Relaxed crystal structures

GaAl3P4 (P3m1), relaxed in r2SCAN+rVV10:
{"group": "P3m1", "cell": {"a": 3.853, "c": 12.678}, "sites": [["Ga", "1b", "1/3", "2/3", 0], ["Al", "1c", "2/3", "1/3", 0.2491], ["Al", "1b", "1/3", "2/3", 0.4995], ["Al", "1c", "2/3", "1/3", 0.7496], ["P", "1b", "1/3", "2/3", 0.1867], ["P", "1c", "2/3", "1/3", 0.4365], ["P", "1b", "1/3", "2/3", 0.6869], ["P", "1c", "2/3", "1/3", 0.937]]}

GaAl4P5 (Cmc21), relaxed in r2SCAN+rVV10:
{"group": "Cmc2_1", "cell": {"a": 19.27, "b": 6.674, "c": 6.342}, "sites": [["Ga", "4a", 0, 0.3339, 0], ["Al", "8b", 0.1998, 0.3335, -0.0016], ["Al", "8b", 0.4001, 0.3333, -0.0013], ["P", "4a", 0, 0.3339, 0.3735], ["P", "8b", 0.2, 0.333, 0.3728], ["P", "8b", 0.4004, 0.3331, 0.3731]]}

GaAl3P4 (Cm), relaxed in r2SCAN+rVV10:
{"group": "Im", "cell": {"a": 6.672, "b": 3.853, "c": 12.683, "beta": 90.02}, "sites": [["Ga", "2a", 0.3333, 0, 0], ["Al", "2a", 0.3327, 0, 0.4998], ["Al", "2a", 0.6668, 0, 0.2497], ["Al", "2a", 0.6663, 0, 0.7492], ["P", "2a", 0.3335, 0, 0.1868], ["P", "2a", 0.3329, 0, 0.6868], ["P", "2a", 0.6666, 0, 0.4369], ["P", "2a", 0.6663, 0, 0.9366]]}

GaAl4P5 (Cmc21), relaxed in r2SCAN+rVV10:
{"group": "Cmc2_1", "cell": {"a": 3.855, "b": 33.37, "c": 6.341}, "sites": [["Al", "4a", 0, 0.0668, -0.0005], ["Ga", "4a", 0, 0.2665, 0.0014], ["Al", "4a", 0, 0.4665, -0.0006], ["Al", "4a", 0, 0.6668, 0.0003], ["Al", "4a", 0, 0.8663, 0], ["P", "4a", 0, 0.0669, 0.374], ["P", "4a", 0, 0.2665, 0.3751], ["P", "4a", 0, 0.4667, 0.374], ["P", "4a", 0, 0.667, 0.3746], ["P", "4a", 0, 0.8665, 0.3743]]}

GaAl4P5 (P63mc), no spin, relaxed in r2SCAN+rVV10:
{"group": "P6_3mc", "cell": {"a": 3.855, "c": 31.696}, "sites": [["Ga", "2b", "1/3", "2/3", 0.0002], ["Al", "2b", "1/3", "2/3", 0.1999], ["Al", "2b", "1/3", "2/3", 0.4001], ["Al", "2b", "1/3", "2/3", 0.5998], ["Al", "2b", "1/3", "2/3", 0.8001], ["P", "2b", "1/3", "2/3", 0.0748], ["P", "2b", "1/3", "2/3", 0.2749], ["P", "2b", "1/3", "2/3", 0.475], ["P", "2b", "1/3", "2/3", 0.6748], ["P", "2b", "1/3", "2/3", 0.875]]}

GaAl2P3 (R3m), relaxed in r2SCAN+rVV10:
{"group": "R3m", "cell": {"a": 3.854, "c": 28.456}, "sites": [["Al", "3a", 0, 0, 0], ["Ga", "3a", 0, 0, 0.7777], ["Al", "3a", 0, 0, 0.222], ["P", "3a", 0, 0, 0.0831], ["P", "3a", 0, 0, 0.8609], ["P", "3a", 0, 0, 0.3056]]}

GaAl4P5 (R3m), relaxed in r2SCAN+rVV10:
{"group": "R3m", "cell": {"a": 3.857, "c": 47.475}, "sites": [["Al", "3a", 0, 0, 0], ["Ga", "3a", 0, 0, 0.7332], ["Al", "3a", 0, 0, 0.133], ["Al", "3a", 0, 0, 0.8665], ["Al", "3a", 0, 0, 0.2667], ["P", "3a", 0, 0, 0.0498], ["P", "3a", 0, 0, 0.783], ["P", "3a", 0, 0, 0.1831], ["P", "3a", 0, 0, 0.9166], ["P", "3a", 0, 0, 0.3167]]}

MgAl2SiP4 (Pmn21), relaxed in r2SCAN+rVV10:
{"group": "Pmn2_1", "cell": {"a": 7.853, "b": 6.629, "c": 6.345}, "sites": [["Al", "4b", 0.2527, 0.3312, 0], ["Mg", "2a", 0, 0.8407, -0.0039], ["Si", "2a", 0, 0.1778, 0.4994], ["P", "2a", 0, 0.8524, 0.3957], ["P", "2a", 0, 0.1965, 0.8547], ["P", "4b", 0.2315, 0.3339, 0.374]]}

GaAl4P5 (Imm2), relaxed in r2SCAN+rVV10:
{"group": "Imm2", "cell": {"a": 3.865, "b": 19.318, "c": 5.461}, "sites": [["Ga", "2a", 0, 0, 0], ["Al", "4d", 0, 0.1998, 0], ["Al", "4d", 0, 0.4002, -0.0001], ["P", "2b", 0, 0.5, 0.7494], ["P", "4d", 0, 0.0998, 0.7498], ["P", "4d", 0, 0.3, 0.7502]]}
